Relaxed structures from a DFT study of interstitial O in amorphous In2O3

They can include metastable forms and reference structures, such as a clean host or a free molecule. Learned potentials proposed many of the starting structures, and made any amorphous part.

A periodic cell (In72O109), relaxed in r2SCAN:
181
Lattice="13.4645 0 0 0 13.4645 0 0 0 13.4645" pbc="T T T"
O 0.586 4.293 0.105
In 7.11 0.006 0.246
O 8.438 1.638 0.244
O 2.819 1.945 0.186
In 7.751 5.069 0.334
In 13.427 6.482 0.28
In 0.942 0.665 0.352
In 10.451 0.967 0.451
In 4.733 2.965 0.548
O 11.461 5.708 0.588
In 10.443 7.593 0.64
O 4.274 7.912 0.603
O 5.624 11.918 0.58
In 3.902 13.354 0.579
In 9.005 10.605 0.716
In 3.325 6.023 0.909
In 6.45 7.793 0.898
O 12.473 8.216 0.98
O 2.041 12.439 1.011
O 12.411 0.311 1.129
O 11.386 2.855 1.13
O 8.532 6.932 1.313
O 10.044 12.447 1.267
O 6.033 5.766 1.482
O 13.064 10.896 1.649
O 2.059 9.151 1.901
O 10.186 9.362 1.885
O 3.474 4.141 1.978
O 1.271 5.967 2.018
In 1.343 3.836 2.113
O 8.832 4.358 2.165
In 10.989 4.606 2.247
O 7.222 0.372 2.332
O 0.974 1.776 2.277
O 6.027 2.966 2.254
In 8.125 2.432 2.427
O 4.032 0.797 2.486
O 6.034 9.018 2.574
In 1.688 11.115 2.635
In 5.997 11.131 2.55
In 11.839 12.271 2.585
In 4.009 8.767 2.727
O 8.069 11.063 2.687
O 9.969 1.349 2.78
In 12.298 1.817 2.797
In 12.407 9.172 2.801
O 3.932 10.968 2.966
O 3.786 6.656 3.11
In 5.202 4.914 3.175
In 8.931 12.989 3.228
O 12.775 3.849 3.29
In 8.483 6.287 3.336
In 5.68 1.178 3.687
O 10.525 5.986 3.722
In 2.422 1.2 3.806
In 1.806 6.936 3.773
In 9.296 9.748 3.936
O 12.468 0.202 3.998
O 10.416 11.657 4.031
O 1.925 12.657 4.14
O 0.064 7.935 4.184
O 13.28 10.87 4.233
O 5.903 12.437 4.284
O 6.885 5.626 4.426
O 8.193 8.072 4.389
O 7.367 2.209 4.516
O 11.13 8.956 4.463
O 1.855 3.08 4.551
O 3.005 8.689 4.694
O 2.245 9.96 4.774
In 3.848 11.978 4.859
O 4.878 3.894 4.962
O 4.15 0.757 5.204
In 11.603 7.092 5.152
In 0.052 3.879 5.301
O 1.628 5.596 5.411
In 0.105 12.64 5.419
O 8.585 13.18 5.387
O 5.611 9.998 5.65
In 6.873 4.015 5.728
In 6.716 8.2 5.775
In 0.349 9.498 5.787
In 6.922 11.683 5.94
In 3.12 4.123 5.951
O 8.622 10.524 6.029
In 10.28 12.091 6.105
O 12.016 2.701 6.188
O 12.464 5.437 6.16
In 8.417 1.531 6.352
O 8.927 3.545 6.378
O 1.226 0.58 6.51
O 4.997 7.357 6.626
In 3.892 9.226 6.712
In 10.751 4.33 6.763
O 10.075 6.506 6.758
O 12.788 7.988 6.823
O 11.96 13.138 6.844
O 3.501 11.551 6.866
O 6.539 2.279 7.142
In 4.767 1.108 7.168
In 1.164 6.575 7.225
O 1.908 8.576 7.233
O 0.513 11.1 7.27
O 3.619 2.783 7.418
O 10.863 10.718 7.529
In 13.089 1.505 7.593
O 6.872 5.153 7.621
O 7.718 8.345 7.648
O 6.215 12.755 7.608
O 2.956 5.435 7.806
O 0.76 3.386 8.009
In 1.981 12.743 7.997
In 8.458 6.493 8.076
In 9.119 9.814 8.149
O 8.983 0.656 8.156
In 4.953 6.06 8.264
In 11.594 7.073 8.265
O 4.653 9.641 8.601
In 12.298 11.762 8.607
O 3.819 0.172 8.804
O 10.979 5.02 8.777
In 4.679 11.661 8.805
In 6.832 3.332 8.935
O 0.032 6.37 8.972
In 1.243 9.623 8.984
In 2.731 3.632 9.07
O 0.284 13.406 9.107
O 10.329 8.358 9.287
O 12.036 2.17 9.356
In 7.428 13.196 9.399
In 12.95 4.23 9.468
O 2.435 11.285 9.537
O 8.564 11.298 9.549
O 5.113 4.299 9.594
In 10.124 1.432 9.766
O 12.846 10.04 9.829
O 8.754 3.197 9.904
O 6.405 1.617 10.136
O 8.376 6.251 10.106
O 11.211 12.892 10.101
O 4.865 6.806 10.193
O 2.307 8.275 10.161
In 4.407 8.759 10.44
O 5.777 12.297 10.549
O 1.43 4.635 10.575
O 3.154 2.408 10.666
In 9.875 4.917 10.724
O 6.475 9.262 10.797
In 12.836 0.64 10.908
In 4.551 0.87 10.874
In 1.16 6.726 10.859
O 8.69 0.47 11.02
In 11.509 8.802 11.032
O 11.877 4.59 11.218
In 9.663 11.979 11.196
In 7.911 7.932 11.426
In 5.359 5.251 11.504
In 2.179 11.575 11.591
O 12.846 7.362 11.725
In 7.891 2.459 11.809
O 11.104 1.579 11.985
O 3.944 10.103 12.042
O 3.341 13.127 12.028
O 9.882 7.922 12.122
O 0.36 1.994 12.19
In 2.075 3.345 12.207
In 6.138 10.796 12.178
O 0.286 12.658 12.182
O 10.943 10.593 12.269
O 1.079 10.013 12.389
O 9.115 4.166 12.498
O 6.759 6.568 12.511
O 6.384 3.727 12.649
O 8.098 11.871 12.693
In 12.227 3.371 12.782
O 3.788 4.647 12.778
O 1.907 6.939 12.913
O 5.465 1.113 13.026
In 12.853 10.97 13.054
In 2.57 8.928 13.298
O 7.444 9.367 13.352

A periodic cell (In72O109), relaxed in HSE06:
181
Lattice="13.4645 0 0 0 13.4645 0 0 0 13.4645" pbc="T T T"
O 0.575 4.293 0.088
In 7.1 0.007 0.25
O 8.425 1.628 0.228
O 2.823 1.958 0.173
In 0.939 0.674 0.342
In 7.744 5.076 0.332
In 13.405 6.5 0.291
In 10.434 0.976 0.457
In 4.734 2.981 0.541
O 11.445 5.75 0.605
In 10.43 7.626 0.647
O 4.253 7.895 0.603
O 5.618 11.929 0.588
In 3.903 13.378 0.572
In 8.944 10.617 0.745
In 3.304 6.025 0.909
In 6.425 7.79 0.9
O 12.46 8.226 1.011
O 2.048 12.479 1.023
O 12.404 0.319 1.116
O 11.387 2.863 1.112
O 8.522 6.935 1.314
O 10.026 12.454 1.269
O 6.027 5.769 1.477
O 13.061 10.917 1.661
O 2.078 9.204 1.879
O 10.147 9.384 1.868
O 3.461 4.149 1.966
O 1.252 5.957 2.027
In 1.332 3.838 2.067
O 8.829 4.344 2.132
In 10.974 4.608 2.223
O 7.226 0.38 2.329
O 0.977 1.793 2.261
O 6.01 2.961 2.253
In 8.108 2.438 2.432
O 4.03 0.797 2.487
O 5.989 9.03 2.553
In 1.707 11.143 2.628
In 5.973 11.129 2.552
In 11.812 12.28 2.561
In 3.983 8.762 2.734
O 8.044 11.074 2.709
O 9.952 1.352 2.761
In 12.301 1.812 2.767
In 12.44 9.184 2.818
O 3.924 10.973 3.004
O 3.76 6.655 3.1
In 5.202 4.911 3.166
In 8.926 12.994 3.227
O 12.76 3.829 3.266
In 8.487 6.295 3.328
In 5.679 1.16 3.677
O 10.512 5.972 3.71
In 2.421 1.205 3.782
In 1.801 6.9 3.793
In 9.29 9.738 3.923
O 12.472 0.196 3.962
O 10.408 11.652 4.016
O 1.923 12.671 4.136
O 0.081 7.933 4.179
O 13.287 10.854 4.263
O 5.898 12.433 4.289
O 6.922 5.545 4.366
O 8.162 8.077 4.388
O 11.115 8.919 4.418
O 7.344 2.194 4.517
O 1.841 3.051 4.582
O 3.004 8.684 4.704
O 2.254 9.924 4.794
In 3.841 11.998 4.87
O 4.869 3.962 4.983
In 11.607 7.078 5.132
O 4.155 0.767 5.201
In 0.031 3.868 5.261
O 1.619 5.58 5.438
In 0.092 12.643 5.402
O 8.604 13.185 5.387
In 6.877 4.009 5.723
O 5.622 10.02 5.696
In 6.761 8.276 5.838
In 0.371 9.487 5.801
In 6.93 11.703 5.94
In 3.108 4.099 5.957
O 8.61 10.525 6.023
O 12.424 5.406 6.097
In 10.287 12.074 6.082
O 12.048 2.7 6.216
In 8.399 1.523 6.356
O 8.938 3.518 6.361
O 1.205 0.547 6.524
O 5.058 7.387 6.675
In 3.907 9.221 6.723
In 10.752 4.311 6.761
O 10.082 6.495 6.774
O 12.81 7.952 6.798
O 11.958 13.118 6.821
O 3.499 11.558 6.863
O 6.528 2.281 7.142
In 4.756 1.112 7.166
In 1.202 6.58 7.246
O 1.93 8.569 7.256
O 0.52 11.079 7.282
O 3.616 2.783 7.429
O 10.858 10.732 7.522
In 13.093 1.49 7.607
O 6.898 5.146 7.618
O 6.22 12.755 7.61
O 7.776 8.354 7.68
O 2.977 5.421 7.809
In 1.972 12.725 7.996
O 0.762 3.344 8.079
In 8.47 6.486 8.078
O 8.947 0.669 8.166
In 11.611 7.058 8.249
In 9.153 9.82 8.178
In 4.972 6.043 8.268
O 4.624 9.663 8.617
In 12.306 11.751 8.598
O 3.817 0.17 8.794
O 11.002 5 8.765
In 4.683 11.674 8.795
In 6.839 3.31 8.933
O 0.04 6.352 8.958
In 1.261 9.626 8.997
In 2.706 3.623 9.068
O 0.277 13.394 9.106
O 10.397 8.368 9.278
O 12.018 2.145 9.36
In 7.43 13.183 9.412
In 12.945 4.218 9.479
O 2.43 11.294 9.544
O 5.169 4.312 9.604
O 8.584 11.295 9.566
In 10.117 1.407 9.755
O 12.866 10.037 9.812
O 8.747 3.18 9.904
O 6.406 1.608 10.15
O 8.448 6.281 10.105
O 11.21 12.885 10.087
O 4.861 6.801 10.187
O 2.3 8.27 10.181
In 4.415 8.751 10.435
O 5.783 12.282 10.537
O 1.43 4.647 10.585
O 3.179 2.433 10.665
In 9.874 4.88 10.707
O 6.479 9.245 10.818
In 12.828 0.624 10.904
In 4.55 0.877 10.868
In 1.146 6.728 10.869
O 8.698 0.462 11.014
In 11.524 8.821 11.032
O 11.861 4.551 11.217
In 9.676 11.981 11.206
In 7.918 7.927 11.439
In 5.355 5.256 11.508
In 2.196 11.584 11.588
O 12.839 7.368 11.726
In 7.88 2.463 11.812
O 11.119 1.549 12.002
O 3.952 10.086 12.035
O 3.37 13.119 12.023
O 9.868 8.027 12.149
O 0.375 1.985 12.17
In 2.082 3.352 12.198
O 11.01 10.63 12.227
In 6.131 10.79 12.178
O 0.307 12.672 12.183
O 1.102 10.048 12.414
O 9.079 4.176 12.474
O 6.761 6.568 12.507
O 6.374 3.733 12.652
O 8.097 11.873 12.7
In 12.246 3.332 12.766
O 3.785 4.662 12.777
O 1.878 6.95 12.932
O 5.464 1.119 13.035
In 12.877 10.998 13.064
In 2.575 8.927 13.29
O 7.393 9.385 13.382

A periodic cell (In72O109, charge -1, net moment 1 μB), relaxed in r2SCAN:
181
Lattice="13.4645 0 0 0 13.4645 0 0 0 13.4645" pbc="T T T"
O 0.591 4.295 0.099
O 2.824 1.961 0.201
In 7.099 0.028 0.265
In 0.893 0.636 0.343
O 8.396 1.686 0.252
In 7.819 5.111 0.309
In 13.4 6.588 0.306
O 4.314 7.683 0.315
In 10.406 1.066 0.435
In 3.899 13.43 0.526
In 4.731 2.991 0.553
In 10.46 7.735 0.583
O 5.577 11.962 0.602
O 11.489 5.882 0.702
In 8.909 10.629 0.747
In 3.205 6.021 0.892
In 6.366 7.807 0.887
O 12.522 8.472 0.859
O 2.07 12.466 0.963
O 12.356 0.412 1.097
O 11.385 2.939 1.119
O 8.609 6.985 1.212
O 9.962 12.513 1.205
O 13.093 10.986 1.701
O 6.337 5.864 1.758
O 2.17 9.203 1.903
O 10.198 9.456 1.855
O 3.463 4.194 1.993
O 1.242 5.994 2.038
In 1.292 3.862 2.123
O 0.937 1.798 2.239
O 8.834 4.368 2.151
O 7.215 0.433 2.341
O 5.999 3.026 2.271
In 10.982 4.664 2.267
O 5.814 9.099 2.437
In 11.75 12.348 2.444
O 4.031 0.809 2.464
In 8.109 2.466 2.457
In 1.698 11.19 2.583
In 5.906 11.172 2.556
O 8.005 11.096 2.683
O 9.982 1.375 2.758
In 12.259 1.835 2.826
In 12.447 9.232 2.83
O 3.78 6.718 3.107
In 3.917 8.86 3.134
In 5.174 4.979 3.209
In 8.371 6.309 3.216
O 3.824 11.015 3.153
In 8.911 13.009 3.227
O 12.749 3.858 3.317
In 5.661 1.243 3.678
In 2.39 1.257 3.74
O 10.414 5.979 3.75
In 1.8 6.925 3.833
O 12.545 0.13 3.922
In 9.294 9.771 3.917
O 10.467 11.66 3.96
O 13.441 7.823 4.092
O 1.92 12.723 4.119
O 8.094 8.139 4.177
O 0.182 10.691 4.245
O 5.889 12.468 4.263
O 11.127 8.978 4.435
O 7.321 2.249 4.537
O 1.832 3.132 4.499
O 6.885 5.784 4.588
O 2.63 8.761 4.842
In 3.854 12.191 4.9
O 4.885 3.975 4.989
In 11.572 7.084 5.104
O 4.095 0.888 5.155
In 0.03 3.874 5.347
O 8.661 13.204 5.321
In 0.136 12.56 5.396
O 1.587 5.586 5.46
O 5.59 9.832 5.458
In 6.711 8.008 5.674
In 6.92 4.094 5.776
In 0.612 9.338 5.771
In 3.107 4.142 5.943
O 8.658 10.526 5.912
In 6.88 11.579 5.89
O 12.367 5.402 6.149
In 10.282 12.096 6.058
O 12.008 2.655 6.176
In 8.149 1.399 6.445
O 1.235 0.526 6.518
O 8.876 3.414 6.464
O 4.957 7.275 6.581
In 3.892 9.147 6.621
In 10.674 4.277 6.738
O 10.028 6.488 6.727
O 12.837 7.936 6.758
O 3.506 11.475 6.8
O 12.003 13.08 6.795
O 6.415 13.404 7.043
In 4.722 1.217 7.144
O 6.409 2.516 7.165
O 0.56 11.049 7.223
In 1.181 6.54 7.296
O 3.424 2.741 7.391
O 1.919 8.524 7.355
In 13.093 1.465 7.577
O 7.67 8.368 7.558
O 10.755 10.775 7.568
O 6.922 5.236 7.691
O 2.969 5.427 7.832
O 0.716 3.413 7.971
O 6.693 11.455 8.016
In 1.999 12.694 7.997
In 8.5 6.601 8.145
In 8.972 9.901 8.134
O 8.965 0.581 8.2
In 11.59 7.039 8.171
In 4.976 6.069 8.276
O 4.436 9.527 8.599
In 12.298 11.722 8.569
O 3.908 0.07 8.732
O 10.945 5 8.76
In 4.697 11.533 8.823
In 6.864 3.397 8.979
O 13.454 6.347 8.989
In 2.7 3.652 9.08
In 1.28 9.601 9.053
O 0.291 13.359 9.102
O 10.264 8.3 9.166
O 12.04 2.13 9.346
In 12.899 4.197 9.445
In 7.48 13.036 9.406
O 5.087 4.293 9.608
O 2.426 11.289 9.581
In 10.117 1.403 9.77
O 12.831 10.002 9.785
O 8.666 11.174 9.778
O 8.775 3.186 9.922
O 6.442 1.625 10.137
O 11.225 12.876 10.092
O 8.346 6.245 10.155
O 4.921 6.805 10.2
O 2.284 8.22 10.246
In 4.371 8.722 10.486
O 3.138 2.371 10.627
O 1.395 4.612 10.583
O 5.759 12.32 10.567
In 9.875 4.917 10.719
In 4.58 0.852 10.81
O 6.433 9.272 10.775
In 12.84 0.557 10.919
In 1.073 6.702 10.892
In 11.418 8.797 10.914
O 8.701 0.443 11.054
O 11.883 4.596 11.225
In 9.743 12.002 11.314
In 7.859 7.947 11.446
In 5.338 5.262 11.526
In 2.152 11.604 11.643
O 12.77 7.41 11.716
In 7.854 2.451 11.8
O 11.117 1.584 11.972
O 3.316 13.178 11.986
O 9.848 7.94 12.064
O 3.976 10.14 12.055
O 0.378 1.943 12.167
In 2.08 3.312 12.195
In 6.127 10.814 12.172
O 0.217 12.552 12.244
O 10.969 10.536 12.276
O 1.174 9.957 12.406
O 9.137 4.146 12.49
O 6.745 6.556 12.546
O 6.39 3.772 12.687
O 8.049 11.885 12.72
In 12.269 3.341 12.759
O 3.765 4.628 12.78
O 1.827 6.958 12.931
O 5.481 1.152 13.003
In 12.876 10.68 13.11
In 2.689 8.917 13.333
O 7.393 9.37 13.345

A periodic cell (In72O109, charge -1, net moment 1 μB), relaxed in HSE06:
181
Lattice="13.4645 0 0 0 13.4645 0 0 0 13.4645" pbc="T T T"
O 0.57 4.29 0.101
O 8.401 1.66 0.235
O 2.818 1.977 0.171
In 7.092 0.017 0.267
In 0.917 0.688 0.308
In 7.746 5.1 0.325
In 13.376 6.524 0.342
In 10.403 1.036 0.428
O 4.246 7.769 0.403
In 4.733 3.006 0.542
In 3.896 13.433 0.525
O 11.427 5.79 0.619
In 10.421 7.672 0.645
O 5.567 11.953 0.615
In 8.849 10.609 0.769
In 3.246 6.025 0.92
In 6.313 7.785 0.905
O 12.455 8.277 1.026
O 2.049 12.5 0.964
O 12.371 0.353 1.056
O 11.388 2.885 1.097
O 9.961 12.487 1.21
O 8.517 6.952 1.282
O 6.067 5.774 1.528
O 13.063 10.945 1.672
O 10.105 9.415 1.845
O 2.119 9.239 1.887
O 3.45 4.167 1.979
In 1.304 3.846 2.094
O 8.827 4.344 2.133
O 1.234 5.956 2.072
O 0.938 1.796 2.219
In 10.966 4.617 2.222
O 7.244 0.426 2.329
O 5.995 2.982 2.261
O 4.018 0.807 2.446
In 11.743 12.314 2.433
In 8.106 2.454 2.474
O 5.804 9.045 2.517
In 5.885 11.117 2.548
In 1.697 11.213 2.57
O 9.982 1.353 2.745
O 7.984 11.081 2.711
In 12.267 1.791 2.782
In 12.51 9.197 2.855
O 3.749 6.69 3.112
In 3.856 8.824 3.066
In 5.196 4.926 3.187
O 3.808 10.979 3.162
In 8.919 12.992 3.216
O 12.716 3.808 3.278
In 8.469 6.304 3.284
In 5.664 1.189 3.648
In 2.393 1.252 3.72
O 10.493 5.995 3.688
O 12.548 0.099 3.887
In 1.805 6.87 3.867
In 9.296 9.738 3.903
O 10.462 11.631 3.944
O 1.926 12.726 4.108
O 0.026 7.825 4.154
O 0.203 10.678 4.238
O 5.872 12.454 4.201
O 8.13 8.085 4.314
O 6.936 5.558 4.375
O 11.134 8.947 4.401
O 7.295 2.205 4.536
O 1.804 3.112 4.498
O 2.667 8.732 4.859
In 3.864 12.185 4.888
O 4.858 4.04 5.022
O 4.081 0.893 5.121
In 11.596 7.083 5.116
In 13.455 3.871 5.276
O 8.701 13.199 5.32
In 0.142 12.556 5.38
O 1.561 5.558 5.501
O 5.611 9.96 5.561
In 6.915 4.07 5.763
In 6.791 8.265 5.822
In 0.644 9.326 5.773
In 3.076 4.114 5.937
O 8.64 10.502 5.9
In 6.933 11.659 5.852
In 10.305 12.062 6.021
O 12.323 5.369 6.091
O 12.041 2.661 6.204
In 8.124 1.391 6.436
O 8.89 3.398 6.432
O 1.224 0.513 6.509
O 5.078 7.367 6.635
In 3.897 9.171 6.628
In 10.678 4.255 6.757
O 10.049 6.51 6.758
O 12.863 7.909 6.773
O 3.483 11.496 6.785
O 12.006 13.062 6.763
O 6.357 13.456 6.826
In 4.702 1.244 7.107
O 6.397 2.541 7.175
O 0.563 11.041 7.203
In 1.212 6.55 7.324
O 3.397 2.741 7.394
O 1.939 8.528 7.375
In 13.107 1.465 7.576
O 10.778 10.792 7.554
O 6.949 5.244 7.669
O 7.753 8.414 7.685
O 3 5.428 7.826
O 6.683 11.69 8.003
In 2.002 12.697 7.974
O 0.723 3.375 8.062
In 8.508 6.578 8.139
O 8.877 0.63 8.234
In 11.608 7.043 8.196
In 9.084 9.892 8.222
In 5.004 6.066 8.264
O 4.451 9.579 8.601
In 12.318 11.735 8.558
O 3.922 0.093 8.712
O 10.96 4.993 8.755
In 4.708 11.575 8.804
In 6.874 3.37 8.981
O 0.003 6.337 8.993
In 2.675 3.658 9.076
In 1.281 9.617 9.053
O 0.291 13.375 9.074
O 10.38 8.346 9.229
O 12.009 2.121 9.33
In 12.896 4.2 9.461
In 7.48 13.054 9.5
O 5.158 4.32 9.609
O 2.424 11.309 9.556
In 10.103 1.392 9.759
O 12.858 10.038 9.785
O 8.672 11.185 9.797
O 8.765 3.182 9.935
O 11.23 12.885 10.078
O 6.447 1.611 10.166
O 8.444 6.31 10.156
O 4.862 6.804 10.183
O 2.262 8.256 10.281
In 4.374 8.732 10.463
O 3.173 2.418 10.629
O 1.407 4.644 10.595
O 5.743 12.306 10.592
In 9.866 4.892 10.722
In 4.575 0.871 10.816
O 6.428 9.261 10.812
In 12.836 0.612 10.873
In 1.076 6.718 10.918
In 11.475 8.829 10.991
O 8.726 0.439 11.077
O 11.857 4.561 11.216
In 9.76 12.007 11.319
In 5.329 5.276 11.519
In 7.873 7.963 11.474
In 2.215 11.597 11.608
O 12.774 7.397 11.745
In 7.85 2.464 11.819
O 11.126 1.569 11.977
O 3.945 10.124 12.041
O 3.336 13.184 11.987
O 0.38 1.986 12.132
In 2.088 3.348 12.186
O 9.826 8.1 12.157
O 11.062 10.619 12.242
In 6.096 10.802 12.19
O 0.3 12.661 12.174
O 1.142 10.043 12.428
O 9.072 4.178 12.484
O 6.74 6.569 12.514
O 6.36 3.758 12.659
O 8.048 11.87 12.729
In 12.263 3.333 12.755
O 3.761 4.655 12.777
O 5.477 1.143 13.026
O 1.802 6.948 12.968
In 12.914 10.954 13.064
In 2.606 8.914 13.316
O 7.303 9.38 13.403

A periodic cell (In72O109, charge -2), relaxed in r2SCAN:
181
Lattice="13.4645 0 0 0 13.4645 0 0 0 13.4645" pbc="T T T"
O 0.6 4.277 0.1
O 4.359 7.574 0.139
O 2.822 1.946 0.203
In 7.093 0.045 0.289
O 8.393 1.694 0.265
In 7.839 5.104 0.302
In 13.405 6.604 0.303
In 0.897 0.614 0.354
In 10.403 1.077 0.448
In 3.905 13.431 0.521
In 4.734 2.986 0.552
In 10.471 7.743 0.567
O 5.584 11.984 0.586
O 11.506 5.896 0.718
In 8.929 10.635 0.731
In 6.368 7.808 0.832
In 3.198 6.018 0.877
O 12.526 8.493 0.855
O 2.086 12.459 0.987
O 12.363 0.424 1.107
O 11.389 2.947 1.125
O 8.635 6.978 1.184
O 9.984 12.52 1.205
O 13.111 10.98 1.713
O 6.381 5.891 1.785
O 10.203 9.456 1.855
O 3.469 4.206 1.992
O 1.251 5.992 2.026
O 2.264 9.151 1.992
In 1.3 3.861 2.125
O 0.946 1.796 2.246
O 8.839 4.369 2.152
O 5.74 9.176 2.232
O 6.002 3.044 2.272
In 10.985 4.672 2.273
O 7.207 0.441 2.373
In 11.774 12.354 2.448
O 4.045 0.819 2.465
In 8.107 2.476 2.478
In 5.911 11.208 2.543
In 1.724 11.146 2.595
O 8.007 11.117 2.646
O 9.982 1.385 2.76
In 12.266 1.841 2.832
In 12.401 9.245 2.845
O 3.813 6.763 3.11
In 5.165 5.004 3.2
In 8.357 6.321 3.187
O 3.837 11.059 3.156
In 8.924 13.014 3.227
O 12.754 3.863 3.318
In 4.064 8.904 3.376
In 2.395 1.244 3.745
In 5.654 1.282 3.696
O 10.394 5.974 3.757
In 1.797 6.996 3.776
O 12.555 0.14 3.933
In 9.252 9.771 3.903
O 10.473 11.667 3.946
O 13.387 7.802 4.06
O 8.011 8.161 4.089
O 1.919 12.709 4.128
O 0.155 10.688 4.256
O 5.91 12.435 4.314
O 11.079 8.977 4.448
O 1.846 3.126 4.5
O 7.312 2.282 4.551
O 6.882 5.819 4.608
O 2.521 8.755 4.873
In 3.862 12.191 4.916
O 4.889 3.982 4.969
In 11.552 7.079 5.11
O 4.101 0.884 5.158
O 5.33 9.537 5.174
In 0.049 3.872 5.341
O 8.686 13.26 5.329
O 1.603 5.609 5.413
In 0.147 12.552 5.405
In 6.652 7.917 5.627
In 6.921 4.143 5.803
In 0.576 9.331 5.784
O 8.621 10.556 5.82
In 3.121 4.174 5.937
In 6.98 11.804 5.976
In 10.282 12.082 6.046
O 12.032 2.648 6.18
O 12.402 5.401 6.16
O 8.89 3.443 6.449
O 1.254 0.494 6.545
In 8.116 1.448 6.485
O 4.903 7.194 6.604
In 3.834 9.057 6.644
In 10.698 4.273 6.749
O 10.047 6.465 6.726
O 12.792 7.942 6.752
O 3.553 11.432 6.801
O 12.008 13.049 6.791
O 6.466 0.07 7.11
In 4.761 1.258 7.149
O 6.39 2.641 7.193
O 0.551 11.026 7.237
In 1.133 6.504 7.265
O 3.406 2.738 7.369
O 1.871 8.482 7.385
O 7.649 8.323 7.459
In 13.109 1.45 7.591
O 10.612 10.819 7.633
O 6.927 5.279 7.727
O 2.933 5.414 7.837
O 0.711 3.403 7.983
O 6.855 11.17 7.969
In 2.029 12.665 8.033
In 8.52 6.629 8.15
In 8.749 9.979 8.129
O 9.022 0.576 8.182
In 11.575 7.053 8.191
In 4.952 6.062 8.319
O 4.392 9.503 8.599
In 12.253 11.704 8.562
O 3.953 0.02 8.701
In 4.858 11.488 8.694
O 10.952 4.995 8.771
In 6.858 3.452 9.018
O 13.442 6.349 8.992
In 2.689 3.64 9.072
In 1.261 9.596 9.061
O 0.286 13.342 9.1
O 10.206 8.28 9.16
In 7.517 12.975 9.308
O 12.048 2.126 9.357
In 12.899 4.197 9.457
O 5.055 4.309 9.64
O 2.398 11.267 9.603
In 10.12 1.409 9.78
O 12.798 9.991 9.775
O 8.782 3.191 9.921
O 8.664 11.159 9.884
O 11.232 12.875 10.106
O 6.427 1.683 10.168
O 8.34 6.234 10.155
O 4.886 6.818 10.231
O 2.268 8.236 10.268
In 4.348 8.741 10.508
O 5.8 12.309 10.493
O 3.107 2.324 10.598
O 1.392 4.61 10.591
In 9.874 4.913 10.724
O 6.429 9.262 10.749
In 4.588 0.819 10.762
In 12.854 0.528 10.925
In 1.073 6.708 10.899
In 11.382 8.805 10.891
O 8.686 0.453 11.03
O 11.884 4.594 11.24
In 7.875 7.956 11.426
In 9.754 12.039 11.352
In 5.32 5.292 11.56
O 12.767 7.437 11.711
In 2.178 11.578 11.659
In 7.829 2.436 11.795
O 11.125 1.568 11.984
O 9.861 7.908 12.049
O 3.349 13.159 11.978
O 4.013 10.148 12.092
In 6.171 10.827 12.135
O 0.382 1.919 12.173
In 2.083 3.285 12.183
O 10.967 10.533 12.301
O 0.228 12.522 12.257
O 9.144 4.122 12.489
O 6.786 6.546 12.533
O 1.234 9.947 12.493
O 6.389 3.791 12.705
O 8.05 11.917 12.744
In 12.281 3.326 12.761
O 3.749 4.597 12.778
O 1.82 6.975 12.942
O 5.486 1.165 13.007
In 12.891 10.618 13.124
O 7.449 9.361 13.286
In 2.767 8.918 13.419
